Relaxed surfaces of Hf8O15F2 (P-1)

Miller indices refer to the conventional cell with roughly a = 5.1 Å, b = 5.2 Å, c = 21.9 Å, alpha = 92.5°, beta = 92.3°, gamma = 89.5°. A slab's termination, or an adsorbate's site, needn't be the most stable one. Unless it was free, the lattice is the bulk crystal's, which may come from another functional.

A (001) slab (4 F, 16 Hf and 30 O atoms), relaxed in r2SCAN:
50
Lattice="5.0692 0 0 0.042 5.2244 0 0 0 35.917" pbc="T T F"
F 2.961 2.837 7.528
F 3.249 0.151 7.707
O 0.305 2.472 8.365
Hf 1.953 1.485 8.705
Hf 4.24 3.93 8.976
O 0.8 5.118 9.24
O 2.613 2.919 10.039
O 3.047 0.413 10.27
O 4.889 3.421 10.931
Hf 1.55 4.504 11.203
Hf 3.724 1.881 11.657
O 0.38 0.82 11.905
O 2.168 3.032 12.628
O 2.661 0.324 12.86
O 4.46 2.522 13.566
Hf 1.113 1.451 13.833
Hf 3.324 4.067 14.26
O 5.059 5.134 14.517
O 1.759 2.934 15.237
O 2.234 0.414 15.464
O 4.044 3.442 16.182
Hf 0.709 4.508 16.438
Hf 2.882 1.898 16.867
O 4.606 0.832 17.129
O 1.331 3.029 17.849
O 1.822 0.325 18.068
O 3.616 2.523 18.788
Hf 0.271 1.456 19.05
Hf 2.486 4.071 19.479
O 4.22 5.137 19.735
O 0.92 2.941 20.453
O 1.394 0.42 20.68
O 3.206 3.445 21.4
Hf 4.941 4.512 21.657
Hf 2.04 1.903 22.084
O 3.762 0.832 22.351
O 0.492 3.031 23.057
O 0.985 0.323 23.289
O 2.773 2.535 24.012
Hf 4.499 1.474 24.26
Hf 1.645 4.075 24.714
O 3.375 5.158 24.986
O 0.106 2.942 25.647
O 0.54 0.435 25.878
O 2.396 3.461 26.677
Hf 4.024 4.649 26.941
Hf 1.2 1.87 27.212
O 2.848 0.882 27.552
F 4.973 3.203 28.21
F 0.193 0.517 28.389

A (-111) slab (12 F, 48 Hf and 90 O atoms), relaxed in r2SCAN:
150
Lattice="7.3088 0 0 2.192 22.1446 0 0 0 25.6535" pbc="T T F"
O 3.949 14.213 6.902
F 2.803 11.098 7.135
O 6.912 15.029 7.435
O 4.042 2.42 7.586
O 5.132 17.412 7.752
Hf 5.09 15.508 7.944
O 0.67 1.877 7.964
Hf 5.864 1.53 8.093
Hf 3.62 12.765 8.092
O 1.964 7.803 8.169
O 2.026 17.008 8.204
O 6.659 22.099 8.158
Hf 2.631 0.982 8.438
O 3.79 21.442 8.504
O 6.076 3.469 8.594
O 4.899 5.946 8.569
Hf 2.264 9.603 8.556
Hf 8.318 15.438 8.671
Hf 4.073 4.191 8.828
O 2.125 5.071 8.816
F 7.622 10.347 8.89
O 2.252 13.848 8.952
O 6.914 19.321 9.037
O 5.218 13.123 9.121
Hf 0.708 3.623 9.217
O 4.074 9.567 9.278
Hf 8.745 18.46 9.489
Hf 5.373 18.083 9.607
O 2.539 2.694 9.668
O 7.239 16.821 9.714
O 3.469 18.799 9.812
Hf 1.613 6.808 9.92
O 7.061 7.789 9.88
F 2.717 11.659 9.896
O 4.664 15.927 9.888
O 5.806 1.064 9.963
O 8.876 20.53 9.955
Hf 6.946 21.182 10.05
O 7.35 5.291 10.291
O 2.946 0.324 10.388
Hf 5.476 6.516 10.359
O 7.429 14.314 10.449
Hf 3.536 20.858 10.372
O 1.818 9.122 10.52
O 4.581 4.545 10.721
O 3.548 7.227 10.682
Hf 7.13 9.574 10.896
F 5.446 10.962 11.002
F 7.679 11.869 10.976
Hf 5.85 13.143 11.049
O 5.401 19.953 10.95
O 0.329 2.832 11.089
Hf 1.973 13.372 11.066
Hf 3.759 9.246 11.226
O 2.133 15.52 11.176
O 3.937 13.658 11.438
O 8.496 18.056 11.441
O 0.718 0.324 11.72
Hf 2.264 1.902 11.68
O 5.564 8.446 11.75
Hf 7.478 16.178 11.731
O 5.619 17.397 11.725
Hf 6.132 1.537 11.939
Hf 4.065 15.822 11.871
O 7.431 21.757 12.008
O 4.213 2.191 12.124
O 1.288 6.621 12.061
O 2.288 3.962 12.233
Hf 7.656 4.693 12.334
O 5.933 14.869 12.388
O 5.791 5.911 12.503
F 3.285 10.858 12.538
O 3.089 19.939 12.517
Hf 4.272 4.266 12.748
O 7.806 9.786 12.707
O 1.476 13.529 12.947
Hf 5.009 19.05 12.905
O 6.193 3.376 13.136
F 5.997 12.457 13.116
O 3.491 17.404 13.15
O 3.349 8.446 13.265
Hf 8.935 18.622 13.32
O 6.994 19.354 13.421
O 5.069 21.125 13.53
O 1.851 1.558 13.645
O 7.994 16.694 13.592
Hf 3.15 21.778 13.715
Hf 5.216 7.494 13.783
O 6.372 0.847 13.934
O 3.663 5.918 13.929
Hf 1.804 7.137 13.923
O 3.718 14.869 13.904
Hf 7.017 21.413 13.973
O 0.786 5.26 14.213
O 5.345 9.658 14.216
Hf 5.522 14.069 14.428
O 7.149 7.795 14.477
Hf 7.309 9.944 14.588
Hf 3.432 10.172 14.605
O 8.953 20.483 14.564
O 3.881 3.363 14.704
F 1.603 11.447 14.678
F 3.835 12.353 14.651
Hf 2.152 13.742 14.757
O 4.701 18.771 14.933
O 5.734 16.088 14.972
O 7.464 14.194 15.133
O 1.853 9.001 15.205
O 4.144 0.847 15.266
Hf 5.746 2.458 15.281
Hf 3.806 16.8 15.295
O 1.932 18.024 15.362
Hf 2.336 2.133 15.603
O 1.284 0.107 15.691
O 0.406 2.785 15.698
Hf 7.669 16.507 15.733
O 5.813 4.517 15.842
O 4.618 7.388 15.765
F 6.565 11.656 15.758
O 2.221 15.526 15.773
O 2.043 6.495 15.939
Hf 3.908 5.232 16.047
O 6.742 20.622 15.985
Hf 0.537 4.855 16.165
O 5.208 13.749 16.375
Hf 8.574 19.692 16.436
O 4.064 10.193 16.533
O 2.368 3.995 16.616
O 7.03 9.467 16.702
F 1.66 12.969 16.763
O 7.157 18.245 16.838
Hf 5.209 19.124 16.825
Hf 0.964 7.878 16.983
O 5.492 1.873 17.149
Hf 7.018 13.712 17.097
O 4.383 17.37 17.085
O 3.206 19.847 17.059
Hf 4.459 0.189 17.216
O 7.256 6.308 17.45
O 2.623 1.216 17.496
O 7.318 15.512 17.484
Hf 5.662 10.551 17.562
Hf 3.418 21.785 17.56
Hf 4.192 7.807 17.71
O 8.612 21.438 17.689
O 4.15 5.904 17.902
O 5.24 20.895 18.068
O 2.37 8.287 18.218
F 6.479 12.217 18.518
O 5.332 9.103 18.751

A (111) slab (12 F, 48 Hf and 90 O atoms), relaxed in r2SCAN:
150
Lattice="7.2503 0 0 -3.7304 22.4198 0 0 0 26.1676" pbc="T T F"
O 3.065 12.085 7.573
O 0.281 12.756 7.646
O 0.71 15.229 7.974
Hf -1.086 14.239 8.209
O 0.894 18.015 8.221
F 3.807 9.006 8.324
Hf 2.148 13.725 8.262
O 4.116 14.509 8.276
O 3.726 17.313 8.267
O 5.41 11.052 8.591
O 1.298 20.473 8.559
O 0.753 0.124 8.829
O 5.178 0.833 8.779
Hf 2.754 18.963 8.845
Hf -0.499 19.475 8.779
O -2.548 19.786 8.797
F 1.482 10.045 8.894
O 5.572 3.294 9.126
Hf 3.517 10.97 9.071
Hf -0.048 11.402 9.173
Hf 3.786 2.29 9.337
O 0.888 5.071 9.333
O 5.625 6.136 9.32
Hf -0.217 1.781 9.413
O 1.742 2.528 9.417
O -1.242 15.916 9.372
F -0.897 8.504 9.478
Hf 0.678 16.543 9.681
O 2.323 7.251 9.762
Hf 4.253 7.556 9.812
O 1.923 12.441 9.835
Hf 4.021 16.127 9.792
Hf 0.389 6.872 9.88
O -0.843 13.27 9.856
O 2.219 15.033 10.024
O -0.651 21.116 9.984
Hf 1.265 21.782 10.248
O -0.408 18.354 10.333
Hf -2.649 21.363 10.347
O 3.582 4.02 10.443
O 2.454 17.669 10.425
O 2.81 20.266 10.583
Hf 5.519 4.622 10.771
F 4.02 9.371 10.801
O 3.92 1.2 10.907
Hf 1.597 4.121 10.935
O 6.753 0.474 10.989
O -0.459 11.1 11.138
O 4.074 11.898 11.068
O -0.198 3.055 11.169
O 4.493 6.549 11.506
O 4.441 14.47 11.468
O 0.059 5.717 11.562
Hf 2.56 13.42 11.623
O 0.201 16.327 11.736
O -2.622 17.104 11.657
F 0.284 8.161 11.808
Hf -1.371 12.98 11.821
O -2.24 19.68 12.024
O 1.894 10.202 12.214
O 0.583 13.525 12.155
Hf 3.135 18.663 12.197
O -2.049 22.329 12.22
O 0.796 21.583 12.307
Hf -0.768 18.176 12.35
O 2.057 2.489 12.557
O 1.135 18.83 12.641
Hf 3.744 10.544 12.715
Hf 0.165 1.472 12.76
O 4.952 4.316 12.8
O 2.191 5.121 12.771
Hf 0.035 10.11 12.784
Hf 3.541 0.979 12.913
F 5.349 9.13 12.892
O 2.476 15.094 12.92
O 5.442 1.616 13.247
F 2.568 7.581 13.276
Hf 4.376 15.731 13.255
Hf 0.632 6.6 13.384
O -1.524 11.589 13.396
O 2.965 12.394 13.367
Hf 0.502 15.238 13.408
Hf 4.174 6.166 13.452
O 3.052 20.3 13.526
O -1.39 14.221 13.611
Hf -2.296 20.954 13.817
O -1.014 16.801 13.948
O 3.391 17.547 13.86
O 0.084 3.186 14.013
O 6.024 6.508 13.954
Hf 1.052 20.467 13.971
O -0.823 19.45 14.144
Hf 2.038 3.73 14.347
O 0.466 0.383 14.431
F 0.384 8.549 14.359
Hf 5.357 3.29 14.545
O -0.442 22.026 14.511
O 0.608 10.993 14.606
O 3.476 2.24 14.7
O 3.424 10.161 14.662
O 1.126 5.61 15.03
O 0.865 13.656 14.999
O 3.843 4.812 15.1
Hf -0.93 12.59 15.233
O 1.164 16.236 15.178
O 3.997 15.51 15.261
F 3.898 7.339 15.367
Hf 2.398 12.088 15.396
O 1.377 18.864 15.584
O 4.335 12.69 15.725
O 1.733 21.461 15.743
Hf -0.414 17.767 15.82
O -2.655 20.776 15.834
Hf 2.922 17.348 15.92
O 5.698 1.677 16.144
O -2.412 18.014 16.183
O 1.51 3.441 16.312
O 5.994 4.269 16.332
Hf 0.278 9.838 16.288
Hf 3.897 0.583 16.376
Hf 3.665 9.154 16.356
O 5.595 9.46 16.406
Hf -0.011 0.167 16.486
F 1.564 8.206 16.69
O 1.909 0.795 16.796
O 2.293 10.574 16.848
O -0.221 11.639 16.835
O -1.075 14.182 16.751
Hf 4.131 14.42 16.831
Hf 0.884 14.93 16.755
Hf 0.716 5.309 16.995
O 2.346 13.416 17.042
Hf 4.4 5.74 17.097
F -0.815 6.665 17.273
O -0.086 16.586 17.339
Hf 1.433 20.167 17.322
O 2.74 15.878 17.389
O -0.515 19.344 17.371
Hf -2.564 19.655 17.388
O 2.508 5.659 17.576
O 2.889 18.657 17.608
F 4.11 7.704 17.844
O 3.801 2.201 17.891
Hf 5.769 2.985 17.906
O 3.293 21.115 17.947
O 0.461 21.817 17.901
Hf 1.753 2.471 17.959
O -0.043 1.481 18.194
O 0.386 3.954 18.521
O 4.853 4.625 18.595

A (11-2) slab (12 F, 48 Hf and 90 O atoms), relaxed in r2SCAN with the first 69 atoms held:
150
Lattice="7.2503 0 0 0.2257 22.6497 0 0 0 28.1619" pbc="T T F"
Hf 3.516 13.73 11.712
F 3.742 11.534 11.81
O 6.212 0.859 12.024
O 4.428 17.892 11.957
Hf 7.187 5.056 12.182
F 1.548 12.89 12.22
O 0.892 9.821 12.299
O 1.473 3.472 12.518
Hf 3.334 4.711 12.53
O 7.108 7.188 12.53
Hf 2.524 17.019 12.533
O 3.444 21.753 12.621
O 5.243 5.421 12.668
Hf 1.781 7.875 12.692
O 3.634 9.139 12.724
O 4.063 15.43 12.846
O 4.252 2.816 12.949
Hf 5.915 16.694 12.878
O 2.454 19.148 12.902
Hf 5.173 7.55 13.037
O 0.588 17.381 13.04
Hf 4.363 19.859 13.04
O 6.224 21.098 13.052
F 6.148 11.679 13.35
O 6.805 14.749 13.271
Hf 0.51 19.513 13.388
O 1.259 1.06 13.545
O 3.269 6.678 13.613
F 3.954 13.036 13.76
Hf 4.18 10.84 13.858
O 5.864 18.651 13.96
Hf 6.614 0.197 14.123
O 5.748 9.289 14.134
Hf 0.463 10.507 14.146
O 0.294 4.938 14.203
O 2.321 11.01 14.412
O 6.548 2.314 14.518
O 1.202 8.554 14.545
O 2.979 16.975 14.549
O 1.12 21.262 14.455
Hf 2.976 22.496 14.472
O 4.658 0.565 14.576
Hf 1.206 3.033 14.622
O 3.062 4.267 14.639
O 1.861 14.52 14.682
Hf 3.719 15.022 14.948
O 3.888 20.591 14.891
Hf 4.592 2.682 14.971
O 5.684 16.241 14.96
O 5.568 6.878 15.134
Hf 7.252 14.689 15.236
F 0.228 12.494 15.334
O 2.697 1.819 15.549
O 0.913 18.851 15.481
Hf 3.672 6.016 15.706
F 5.284 13.85 15.744
O 4.627 10.781 15.824
O 5.208 4.431 16.042
O 6.954 0.063 16.145
Hf 7.07 5.671 16.055
O 3.594 8.148 16.055
Hf 6.26 17.979 16.057
O 1.728 6.381 16.192
Hf 5.517 8.835 16.216
O 0.119 10.099 16.248
O 0.548 16.39 16.37
Hf 2.401 17.654 16.402
O 6.19 20.108 16.426
O 0.737 3.776 16.473
O 1.511 12.869 7.386
O 2.801 15.262 7.517
F 5.093 12.058 7.612
Hf 3.449 13.515 7.828
O 5.571 14.434 7.922
Hf 7.047 12.89 8.248
F 0.108 10.753 8.363
O 0.658 17.059 8.543
Hf 6.093 16.151 9.04
O 7.037 20.781 9.106
O 5.864 18.295 9.211
Hf 2.149 15.876 9.322
O 0.386 14.522 9.372
O 4.101 16.569 9.405
Hf 0.608 19.062 9.529
O 2.612 20.084 9.478
F 2.605 10.657 9.601
O 3.086 13.771 9.701
Hf 4.024 18.614 10.006
O 4.718 0.138 10.083
Hf 0.599 9.973 10.312
F 0.245 12.167 10.266
O 5.887 9.76 10.413
O 2.157 17.727 10.5
O 1.932 8.472 10.558
Hf 3.162 21.92 10.622
O 3.863 3.94 10.737
Hf 3.949 9.297 10.686
Hf 6.48 21.581 10.831
O 2.718 1.399 10.871
O 1.146 22.372 10.858
O 6.679 3.226 11.014
O 6.449 16.038 11.015
O 4.675 20.317 10.998
Hf 4.672 2.22 11.096
O 4.553 7.534 11.09
O 5.383 13.559 11.123
Hf 7.248 14.094 11.445
O 1.968 15.276 11.419
O 7.382 19.596 11.375
Hf 0.822 1.752 11.561
O 1.765 5.89 11.784
Hf 1.659 8.507 16.519
O 2.664 22.065 16.516
O 3.294 15.887 16.708
Hf 0.852 20.821 16.656
O 4.444 18.381 16.795
Hf 4.196 20.504 16.882
O 4.922 2.014 17.026
O 6.984 7.602 17.173
F 0.446 13.882 17.26
F 2.711 12.69 17.434
O 2.391 19.614 17.417
Hf 3.084 1.134 17.508
Hf 0.593 11.863 17.536
O 2.309 10.155 17.62
O 3.924 5.841 17.73
Hf 4.202 11.354 17.771
Hf 6.473 0.666 17.97
O 5.956 12.062 18.018
O 4.705 22.294 18.042
O 6.731 5.175 18.121
O 5.108 9.413 18.094
O 1.18 1.459 18.183
Hf 4.908 3.932 18.247
O 2.996 3.112 18.291
O 0.258 21.584 18.401
Hf 0.969 3.571 18.456
O 1.931 7.825 18.587
O 6.431 2.692 18.982
Hf 0.142 6.896 19.109
O 0.946 11.342 19.405
O 1.517 5.413 19.641
Hf 3.455 6.365 19.582
Hf 2.005 9.692 19.615
O 5.445 7.166 19.661
O 3.846 10.733 19.789
O 4.371 4.706 20.01
Hf 5.225 9.134 20.024
O 7.323 8.789 20.192
O 3.431 8.307 20.621

A (-112) slab (12 F, 48 Hf and 90 O atoms), relaxed in r2SCAN with the first 60 atoms held:
150
Lattice="7.3088 0 0 -1.5719 23.0096 0 0 0 26.0078" pbc="T T F"
O 0.334 3.08 10.941
O 1.571 13.724 11
Hf -0.267 21.889 11.011
F 3.214 11.227 11.061
O 0.7 17.146 11.185
O 1.273 6.997 11.382
F 6.068 12.917 11.506
Hf 2.24 2.254 11.555
O 0.402 10.42 11.567
O 1.639 21.064 11.625
O 2.309 4.391 11.814
Hf 6.131 1.923 11.924
Hf 0.379 5.097 11.897
O 5.832 6.335 11.855
O 3.651 15.447 11.881
O 0.685 0.684 11.968
O 4.206 2.639 11.985
O 3.331 8.967 12.231
Hf 4.272 4.767 12.253
O 4.633 19.353 12.32
O 5.196 0.052 12.441
Hf 5.561 14.675 12.558
O 5.666 16.797 12.642
Hf 5.212 8.122 12.813
F 3.9 13.061 12.789
Hf 2.094 14.328 12.776
Hf 3.719 17.464 12.839
O 1.862 18.71 12.786
O 6.181 3.938 12.874
O 5.318 10.282 13.041
O 0.2 14.995 12.966
O -0.663 21.339 13.134
O 3.656 6.568 13.221
Hf 1.799 7.813 13.168
Hf 3.424 10.949 13.232
F 1.618 12.216 13.218
Hf 0.306 17.156 13.195
O -0.148 8.481 13.366
Hf -0.043 10.603 13.449
O 1.893 2.216 13.567
O 0.885 5.924 13.688
O 2.187 16.311 13.777
Hf 1.246 20.51 13.755
O 6.405 1.584 14.04
O 1.312 22.639 14.023
Hf 0.959 0.345 14.084
O 1.867 9.83 14.127
Hf 5.139 20.18 14.111
O -0.313 18.943 14.153
O 3.209 20.887 14.193
O 3.879 4.214 14.383
O 5.116 14.858 14.441
Hf 4.85 0.014 14.453
F -0.549 12.361 14.502
O 4.245 18.28 14.626
O 4.818 8.131 14.823
F 2.304 14.051 14.947
Hf 5.785 3.388 14.997
O 3.947 11.554 15.008
O 5.184 22.198 15.066
O 4.056 2.202 7.528
O 5.002 5.801 7.902
O 0.635 1.744 7.959
F 2.667 12.257 7.975
Hf 5.84 1.387 8.194
O 2.114 5.139 8.344
O 4.813 14.744 8.294
Hf 4.055 4.177 8.422
O 6.049 3.363 8.509
O 0.187 14.446 8.545
O 2.849 22.831 8.503
Hf 2.592 0.825 8.614
Hf 0.716 3.669 8.937
O -0.219 7.878 8.884
O 1.094 18.156 8.851
O -0.077 22.27 9.026
F 0.185 11.927 9.147
Hf 1.98 13.673 9.13
O 2.325 15.668 9.143
O 5.236 10.635 9.227
Hf 5.883 13.485 9.331
O 5.615 17.54 9.311
Hf 1.589 7.058 9.401
O 1.811 9.227 9.423
Hf 0.251 16.505 9.377
O 2.511 2.774 9.487
Hf 5.535 6.666 9.62
O 3.62 7.505 9.567
O 0.058 5.453 9.819
Hf -0.235 9.847 9.818
Hf 4.232 16.075 9.752
O 3.15 20.182 9.754
O 5.823 1.092 10.11
Hf 3.76 9.545 10.081
F 3.928 13.399 10.098
O 4.516 4.843 10.237
Hf 4.96 19.353 10.357
O 5.975 15.177 10.501
Hf 3.171 22.164 10.548
O 2.948 0.507 10.644
Hf 1.6 19.049 10.56
O -0.344 19.782 10.648
O 5.076 21.471 10.609
O 3.457 17.809 10.744
O 5.578 8.657 10.764
O -0.06 16.621 15.244
O 2.061 7.468 15.263
O 4.142 1.761 15.364
O 0.442 3.807 15.399
O 5.862 5.496 15.36
Hf 3.918 6.228 15.448
Hf 2.347 3.114 15.46
O -0.457 10.1 15.507
Hf 0.558 5.924 15.651
O 1.002 20.434 15.771
O 1.267 1.176 15.898
F 1.59 11.878 15.91
Hf 1.758 15.732 15.927
Hf 5.753 15.43 16.19
O 5.46 19.824 16.188
O 2.368 5.095 16.254
Hf 1.286 9.202 16.255
O 1.898 17.773 16.44
Hf -0.017 18.612 16.388
O 3.007 22.504 16.521
Hf 5.267 8.773 16.631
O 3.707 16.051 16.585
Hf 3.929 18.22 16.607
O -0.097 7.738 16.696
Hf -0.365 11.793 16.677
O 0.282 14.643 16.781
O 3.193 9.61 16.864
Hf 3.538 11.605 16.878
F 5.333 13.351 16.86
O 5.595 3.007 16.982
O 5.737 17.4 17.124
Hf 4.802 21.608 17.071
O 4.424 7.121 17.157
Hf 4.498 1.443 17.394
O 2.669 2.447 17.504
O 5.331 10.832 17.463
O -0.531 21.915 17.499
Hf 1.463 21.1 17.585
O 0.705 10.533 17.714
O 3.404 20.138 17.664
Hf 1.25 0.881 17.814
O 6.455 0.524 18.049
F 2.851 13.021 18.033
O 0.516 19.476 18.105
O 3.034 0.066 18.48

A (10-3) slab (12 F, 48 Hf and 90 O atoms), relaxed in r2SCAN:
150
Lattice="5.2246 0 0 -0.8206 26.0813 0 0 0 28.1658" pbc="T T F"
F 2.869 12.143 7.034
O 2.86 6.869 7.395
F 4.607 14.754 7.554
O 4.289 18.168 7.736
O 3.849 3.157 7.919
O 1.42 0.104 8.052
Hf 2.847 5.053 8.192
O 1.366 3.541 8.262
Hf 2.397 1.763 8.41
Hf 4.002 16.362 8.425
O 3.758 24.278 8.446
O 3.84 9.623 8.664
O 1.35 9.903 8.848
Hf 2.72 11.446 8.784
Hf 2.521 8.13 8.919
O 3.147 20.679 9.035
O 2.253 16.45 9.227
Hf 4.186 22.534 9.236
O 4.498 5.195 9.298
O 0.437 20.989 9.318
Hf 4.509 19.257 9.362
O 3.97 1.088 9.587
O 1.916 6.082 9.596
Hf -0.55 25.606 9.594
Hf 5.053 3.17 9.68
O 1.716 12.79 9.84
O 4.352 11.743 9.98
O -0.251 16.965 9.98
O 1.291 1.657 10.094
Hf -0.163 9.722 10.335
O 0.228 23.741 10.252
O 4.004 7.756 10.368
O 2.755 22.647 10.549
O 1.282 8.184 10.739
Hf 0.25 6.258 10.753
O 3.005 18.697 10.763
Hf 1.965 20.66 10.782
Hf 1.512 17.142 10.917
O 3.41 3.185 10.958
O 0.552 19.07 11.067
O 0.775 4.23 11.182
Hf 0.319 12.85 11.179
F 4.102 14.405 11.159
O 3.124 25.289 11.426
Hf 2.896 1.156 11.539
F 1.389 15.029 11.488
O 0.894 10.908 11.704
O 0.596 25.735 11.715
O 3.486 9.796 11.751
Hf 1.633 23.83 11.766
O 3.651 20.689 12.119
O 3.905 5.862 12.18
O 0.963 21.804 12.16
Hf 2.872 7.834 12.27
F 3.118 16.616 12.272
Hf 2.441 4.315 12.385
O 1.405 6.29 12.545
Hf 4.103 18.725 12.683
O 4.498 1.281 12.788
F 0.333 17.179 12.774
O 1.916 2.315 12.89
O 3.924 12.512 12.875
Hf 2.464 10.98 13.046
Hf 2.912 14.491 12.983
O 1.435 12.986 13.059
O 3.198 23.35 13.277
Hf 4.265 25.353 13.251
Hf -0.572 21.833 13.498
O 4.469 7.886 13.554
O 1.852 8.969 13.595
O 0.488 23.837 13.565
O 2.529 18.889 13.784
O 4.025 3.943 13.911
Hf -0.166 5.881 14.032
O -0.015 19.796 13.986
Hf 0.288 2.42 14.134
O 4.541 14.585 14.18
O 1.322 4.357 14.254
O 1.997 15.493 14.382
O 0.877 0.414 14.612
O 4.038 10.544 14.601
O 2.674 25.413 14.57
Hf -0.127 12.548 14.668
Hf 0.261 9.029 14.914
O 1.329 11.031 14.889
O 3.092 21.395 15.106
Hf 2.062 23.401 15.12
Hf 1.614 19.89 15.183
O 3.431 5.985 15.276
O 0.602 21.869 15.291
O 0.849 7.019 15.378
F 4.193 17.202 15.392
Hf 0.423 15.657 15.483
O 3.942 2.01 15.62
Hf 2.906 3.985 15.78
Hf 2.475 0.466 15.896
F 1.408 17.765 15.894
O 1.442 2.438 15.986
O 3.563 12.578 16.005
O 0.876 13.693 16.047
Hf 2.894 10.551 16.399
O 1.04 24.585 16.415
O 3.931 8.647 16.451
O 3.632 23.473 16.462
Hf 2.451 7.145 16.626
O 1.402 9.092 16.74
F 3.137 19.353 16.678
O 4.572 4.07 16.984
F 0.425 19.977 17.007
Hf 4.208 21.531 16.986
O 3.974 15.311 17.099
O 1.937 5.115 17.207
Hf 3.014 17.24 17.248
O 4.065 0.116 17.426
Hf 5.097 2.042 17.412
Hf 2.561 13.721 17.384
O 1.521 15.685 17.403
O 1.772 11.735 17.617
O 1.343 0.545 17.798
Hf -0.535 24.659 17.831
O 4.298 10.641 17.913
O 4.056 6.643 18.072
O -0.447 17.417 18.186
O 0.175 22.638 18.186
O 2.81 21.592 18.326
Hf 0.293 5.13 18.485
O 3.431 2.218 18.57
O 1.377 7.212 18.579
Hf -0.148 8.775 18.572
O 4.089 13.393 18.847
Hf 0.017 15.124 18.804
O 0.849 3.105 18.868
Hf 0.34 11.847 18.93
O 2.273 17.931 18.938
O 1.379 13.703 19.131
Hf 2.826 0.17 19.247
O 3.176 24.478 19.318
Hf 1.807 22.935 19.382
O 0.686 24.759 19.502
O 0.768 10.104 19.72
Hf 0.524 18.019 19.741
Hf 2.95 6.537 19.756
O 3.981 4.759 19.904
Hf 2.5 3.248 19.974
O 3.927 8.196 20.113
O 1.498 5.143 20.247
O 0.237 16.213 20.43
F -0.081 19.627 20.611
O 2.487 1.431 20.771
F 1.657 22.239 21.132

A (110) slab (12 F, 48 Hf and 90 O atoms), relaxed in r2SCAN:
150
Lattice="7.2503 0 0 0.0051 21.8956 0 0 0 25.3108" pbc="T T F"
F 2.511 10.028 7.111
O 5.899 9.127 7.452
O 1.984 7.736 7.586
O 4.629 6.796 7.703
O 1.466 2.429 7.827
O 1.866 4.916 7.781
Hf 3.967 8.605 7.901
Hf 0.566 9.243 7.862
O 4.305 1.74 7.985
O 1.307 21.545 8.038
O 0.911 19.066 8.092
Hf 0.069 3.954 8.154
O 5.276 4.22 8.167
O 3.757 18.386 8.248
Hf 3.324 3.458 8.3
O 0.302 13.821 8.331
O 0.727 16.295 8.291
F 0.4 11.15 8.406
O 3.07 13.088 8.426
Hf 6.762 20.588 8.415
O 4.714 20.908 8.373
Hf 2.767 20.099 8.558
Hf 6.184 15.337 8.677
O 4.132 15.615 8.679
Hf 2.166 14.84 8.799
O 7.143 5.797 9.026
Hf 1.825 6.468 9.219
O 6.607 0.488 9.363
Hf 1.27 1.2 9.505
Hf 5.149 6.019 9.459
F 3.795 10.137 9.49
O 0.646 8.432 9.597
O 6.027 17.154 9.594
Hf 4.609 0.797 9.668
O 5.426 12.182 9.653
O 3.348 5.005 9.826
O 3.639 7.697 9.772
Hf 0.696 17.839 9.767
O 0.172 3.092 9.863
Hf 4.037 17.442 9.935
Hf 0.015 12.617 9.999
O 3.031 2.416 10.057
Hf 3.537 12.266 10.109
O 6.839 19.714 10.122
O 2.822 21.652 10.07
O 2.24 16.414 10.339
O 2.467 19.067 10.317
O 6.395 14.57 10.429
F 1.636 11.318 10.49
O 1.928 13.851 10.559
O 5.724 7.269 11.124
F 6.136 9.782 11.18
O 5.57 4.636 11.304
O 1.279 6.514 11.271
O 5.201 2.031 11.373
Hf 4.172 8.859 11.465
O 0.805 1.317 11.574
Hf 0.445 8.415 11.634
O 4.633 18.68 11.637
O 5.01 21.283 11.59
Hf 3.689 3.656 11.662
O 0.224 17.945 11.838
Hf 7.051 3.198 11.885
O 2.282 8.923 11.903
F 4.003 10.924 11.942
O 4.066 13.448 11.879
O 4.451 16.043 11.859
Hf 3.138 20.305 11.925
O 1.701 3.881 12.09
O 6.867 12.663 12.061
Hf 6.485 19.848 12.146
Hf 2.566 15.06 12.173
O 1.134 20.545 12.322
Hf 5.909 14.613 12.416
O 3.598 5.514 12.653
O 0.584 15.252 12.657
Hf 5.523 6.153 12.895
O 3.047 0.222 12.989
Hf 1.616 5.706 13.138
Hf 4.947 0.918 13.165
O 4.565 8.104 13.25
O 2.481 16.885 13.221
Hf 1.044 0.462 13.386
O 0.116 7.318 13.431
F 0.179 9.843 13.369
O 1.9 11.844 13.408
Hf 4.382 17.569 13.426
O 3.958 2.822 13.473
O 6.981 4.724 13.451
Hf 0.493 17.111 13.649
O 6.799 2.087 13.674
Hf 3.737 12.351 13.677
O 3.377 19.45 13.737
O 6.427 21.379 13.721
Hf 0.01 11.907 13.846
O 6.231 18.736 13.938
O 2.903 14.253 14.039
O 5.862 16.13 14.007
F 5.297 10.985 14.131
O 5.709 13.497 14.187
O 2.254 6.915 14.752
F 2.546 9.448 14.821
O 5.037 6.197 14.882
O 1.715 1.7 14.993
O 1.942 4.352 14.971
O 4.593 1.052 15.188
Hf 0.645 8.5 15.202
O 1.365 21.01 15.241
Hf 4.167 8.149 15.311
O 1.151 18.35 15.254
Hf 0.145 3.324 15.375
O 4.01 17.675 15.448
Hf 3.486 2.927 15.544
O 0.542 13.069 15.539
O 0.834 15.762 15.485
Hf 6.823 19.97 15.643
O 5.405 3.613 15.717
O 6.006 8.585 15.657
O 3.536 12.335 15.714
F 0.387 10.629 15.821
Hf 2.912 19.567 15.806
Hf 6.283 14.747 15.851
O 4.825 20.278 15.948
Hf 2.357 14.298 16.092
O 4.289 14.97 16.285
Hf 2.016 5.926 16.511
O 0.05 5.152 16.632
Hf 5.248 5.43 16.633
Hf 1.415 0.667 16.753
Hf 4.67 0.179 16.896
O 1.112 7.679 16.885
F 3.782 9.616 16.904
O 6.723 21.754 16.938
O 3.455 4.471 17.02
O 3.879 6.945 16.979
Hf 0.858 17.308 17.011
O 0.425 2.38 17.063
O 6.157 16.547 17.144
O 3.271 1.7 17.219
Hf 4.113 16.812 17.157
O 7.128 19.026 17.326
O 2.88 21.117 17.273
Hf 3.616 11.524 17.448
Hf 0.215 12.161 17.41
O 2.316 15.851 17.53
O 2.716 18.337 17.484
O 6.803 13.97 17.608
O 2.197 13.031 17.725
O 5.533 11.639 17.859
F 1.671 10.738 18.2
